Relaxed surfaces of Al4C3 (R-3m)

Miller indices refer to the conventional cell with roughly a = 3.3 Å, c = 25.0 Å. A slab's termination, or an adsorbate's site, needn't be the most stable one. Unless it was free, the lattice is the bulk crystal's, which may come from another functional.

A (10-11) slab (16 Al and 12 C atoms), relaxed in r2SCAN:
28
Lattice="3.3372 0 0 -1.6686 8.3719 0 0 0 24.2177" pbc="T T F"
C 0 5.456 7.171
Al 0 7.333 7.216
Al 0 3.536 7.453
C 1.668 8.311 7.965
Al 1.669 5.372 8.162
C 1.668 3.011 8.262
Al 1.668 1.106 8.621
Al 1.668 7.627 9.908
C 1.669 5.708 10.1
Al 1.668 3.602 10.22
C 1.669 0.35 10.706
Al 0 5.485 11.087
C 0 3.333 11.225
Al 0 1.429 11.516
Al 0 7.94 12.702
C 0 6.037 12.992
Al 0 3.885 13.131
C 0 0.647 13.511
Al 1.669 5.768 13.997
C 1.668 3.661 14.117
Al 1.669 1.742 14.31
Al 1.669 8.264 15.597
C 1.669 6.359 15.956
Al 1.668 3.997 16.056
C 1.669 1.059 16.253
Al 0 5.834 16.765
Al 0 2.037 17.002
C 0 3.914 17.047

A (01-15) slab (20 Al and 15 C atoms), relaxed in r2SCAN:
35
Lattice="3.3372 0 0 1.6686 9.6105 0 0 0 26.2614" pbc="T T F"
Al 1.669 5.377 7.372
Al 3.337 8.22 7.479
C 1.669 7.234 7.677
C 1.669 0.321 8.325
C 1.669 3.894 8.452
Al 1.669 2.074 9.108
Al 1.669 9.527 9.196
Al 3.337 4.237 9.495
Al 1.669 6.753 9.776
C 3.337 5.968 10.423
C 3.337 2.289 10.601
C 1.669 8.531 10.865
Al 3.337 7.76 11.565
Al 3.337 0.568 11.846
Al 1.669 2.732 11.858
Al 3.337 5.208 12.236
C 1.669 4.391 12.858
C 1.669 0.919 13.131
C 3.337 7.059 13.403
Al 1.669 6.241 14.026
Al 3.337 1.271 14.416
Al 3.337 8.718 14.404
Al 1.669 3.689 14.696
C 3.337 2.919 15.396
C 1.669 9.16 15.66
C 1.669 5.481 15.839
Al 3.337 4.696 16.486
Al 1.669 7.212 16.766
Al 3.337 1.922 17.066
Al 3.337 9.376 17.154
C 3.337 7.556 17.809
C 1.669 1.518 17.937
C 3.337 4.216 18.584
Al 1.669 3.229 18.783
Al 3.337 6.073 18.889

A (1 2 -3 11) slab (44 Al and 33 C atoms), relaxed in r2SCAN:
77
Lattice="8.8293 0 0 -3.1533 9.2305 0 0 0 26.1792" pbc="T T F"
Al 3.692 6.641 7.419
C 3.257 8.429 7.756
Al 1.346 8.914 7.751
Al 0.232 5.88 8.283
C 4.554 1.512 8.425
C 4.011 5.071 8.389
C 0 7.729 8.463
Al 6.388 0.985 8.686
Al -1.729 8.533 8.793
Al 4.629 3.321 9.06
Al 5.617 5.658 9.337
C 0.737 4.546 9.422
C 1.355 1.077 9.497
Al 3.872 7.962 9.669
C 5.775 7.503 9.756
Al 3.253 1.122 9.869
Al 2.591 5.194 9.89
Al 1.206 2.841 10.216
C 6.249 4.028 10.257
C 7.021 0.648 10.482
Al 0.645 7.495 10.534
C 2.546 7.009 10.724
Al 0.1 0.278 10.764
Al -0.675 4.761 10.835
C 3.151 3.425 11.096
Al 6.935 2.404 11.305
C 3.817 0.158 11.482
Al 6.334 7.015 11.613
C -0.624 6.527 11.698
Al 2.557 8.936 11.694
Al 4.988 4.239 11.857
C -0.026 3.045 12.1
Al 3.809 1.873 12.409
Al 3.154 6.477 12.501
C -2.509 8.918 12.547
C 5.033 6 12.694
Al -0.604 8.449 12.696
Al 1.867 3.765 12.768
C 5.676 2.595 13.09
Al 0.656 1.425 13.411
Al -0.027 5.971 13.483
C 3.166 8.42 13.485
C 1.879 5.502 13.633
Al 5.045 7.943 13.678
Al 7.543 3.316 13.77
C 2.549 2.145 14.079
Al 6.364 0.951 14.322
Al 5.642 5.484 14.485
C -0.006 7.893 14.481
Al 1.865 7.405 14.566
C -1.295 5.031 14.697
Al 4.417 2.786 14.874
C 8.201 1.765 15.083
Al 3.198 0.429 15.344
Al 2.422 4.911 15.415
C 5.653 7.411 15.455
Al -1.276 6.925 15.645
C 4.331 4.542 15.697
C 5.103 1.161 15.922
Al 1.317 2.348 15.964
Al -0.73 4.068 16.31
Al 5.607 9.226 16.289
C 2.424 6.917 16.423
Al 4.326 6.458 16.511
C 1.168 4.113 16.682
C 1.786 0.643 16.757
Al 2.582 8.762 16.842
Al 6.723 1.868 17.12
Al 1.098 5.887 17.386
Al 4.964 4.204 17.493
C -0.631 6.691 17.717
C 7.341 0.118 17.79
C 6.798 3.677 17.754
Al -0.863 8.54 17.897
Al 6.853 5.506 18.428
C 4.942 5.991 18.423
Al 4.507 7.779 18.76

A (11-26) slab (28 Al and 21 C atoms), relaxed in r2SCAN:
49
Lattice="5.7802 0 0 1.9267 8.9609 0 0 0 25.5679" pbc="T T F"
Al 4.448 7.39 7.324
C 2.047 0.223 7.597
Al 0.141 0.584 7.876
C 5.029 5.924 8.335
Al 2.017 2.092 8.407
C 5.911 2.463 8.432
Al 6.742 6.679 8.915
Al 5.867 4.275 9.085
C 6.821 8.566 9.177
Al 4.899 8.897 9.418
C 1.898 5.22 9.832
Al 4.932 1.703 9.989
Al 3.836 6.095 9.995
C 2.982 1.933 10.079
Al 2.895 3.742 10.843
C 3.879 7.93 10.765
Al 1.978 8.285 10.94
C 4.8 4.569 11.248
Al 1.961 1.01 11.575
Al 6.705 5.493 11.611
C 5.809 1.302 11.688
C 6.735 7.308 12.318
Al 5.783 3.092 12.432
Al 4.816 7.613 12.442
C 1.927 3.99 12.784
Al 4.818 0.366 13.126
Al 3.851 4.887 13.136
C 2.898 0.671 13.25
C 3.825 6.677 13.88
Al 2.928 2.486 13.956
Al 1.892 6.969 13.993
C 4.833 3.41 14.32
Al 3.802 8.655 14.628
Al 0.959 4.237 14.725
C 5.754 0.049 14.803
C 6.652 6.047 15.489
Al 5.798 1.885 15.573
Al 4.701 6.277 15.579
C 1.956 2.759 15.736
Al 6.662 8.043 16.149
C 4.739 8.374 16.391
Al 3.767 3.704 16.483
Al 2.892 1.301 16.653
C 3.723 5.517 17.136
C 4.605 2.055 17.233
Al 1.836 5.887 17.161
Al 3.713 7.396 17.691
C 1.806 7.756 17.971
Al 5.186 0.59 18.244

A (11-20) slab (28 Al and 21 C atoms), relaxed in r2SCAN:
49
Lattice="5.7802 0 0 1.9267 8.3163 0 0 0 23.9315" pbc="T T F"
C 1.882 2.925 6.862
C 5.825 5.392 6.862
Al 5.772 3.403 6.955
Al 1.935 4.914 6.955
Al 1.64 1.048 7.132
Al 6.067 7.268 7.132
C 0 0 7.237
C 2.89 0 8.63
Al 4.818 1.012 8.641
C 4.796 2.941 8.571
Al 2.874 3.213 8.593
Al 4.833 5.103 8.593
C 2.911 5.375 8.571
Al 2.888 7.305 8.641
Al 1.906 0.975 10.317
C 1.919 2.902 10.283
Al 5.769 3.266 10.278
Al 1.938 5.05 10.278
C 5.788 5.415 10.283
Al 5.801 7.342 10.317
C 0 0 10.357
C 2.89 0 11.966
Al 4.847 0.988 11.966
C 4.816 2.916 11.966
Al 2.885 3.238 11.966
Al 4.822 5.079 11.966
C 2.891 5.4 11.966
Al 2.86 7.328 11.966
C 0 0 13.575
Al 1.906 0.975 13.614
C 1.919 2.902 13.648
C 5.788 5.415 13.648
Al 5.801 7.342 13.614
Al 5.769 3.266 13.654
Al 1.938 5.05 13.654
C 2.89 0 15.301
Al 4.818 1.012 15.29
Al 2.874 3.213 15.338
Al 4.833 5.103 15.338
Al 2.888 7.305 15.29
C 4.796 2.941 15.361
C 2.911 5.375 15.361
C 0 0 16.694
Al 1.64 1.048 16.799
Al 6.067 7.268 16.799
Al 5.772 3.403 16.977
Al 1.935 4.914 16.977
C 1.882 2.925 17.07
C 5.825 5.392 17.07
